Relaxed surfaces of Rh3GaMg3 (I4mm)

Miller indices refer to the conventional cell with roughly a = 3.0 Å, c = 22.3 Å. A slab's termination, or an adsorbate's site, needn't be the most stable one. Unless it was free, the lattice is the bulk crystal's, which may come from another functional.

A (001) slab (1 Ga, 3 Mg and 3 Rh atoms), relaxed in LDA with the first 3 atoms held:
7
Lattice="3.0281 0 0 0 3.0281 0 0 0 23.2997" pbc="T T F"
Mg 0 0 10.164
Rh 1.514 1.514 11.776
Ga 0 0 13.161
Mg 0 0 7.173
Rh 1.514 1.514 8.593
Rh 1.514 1.514 14.615
Mg 0 0 16.092
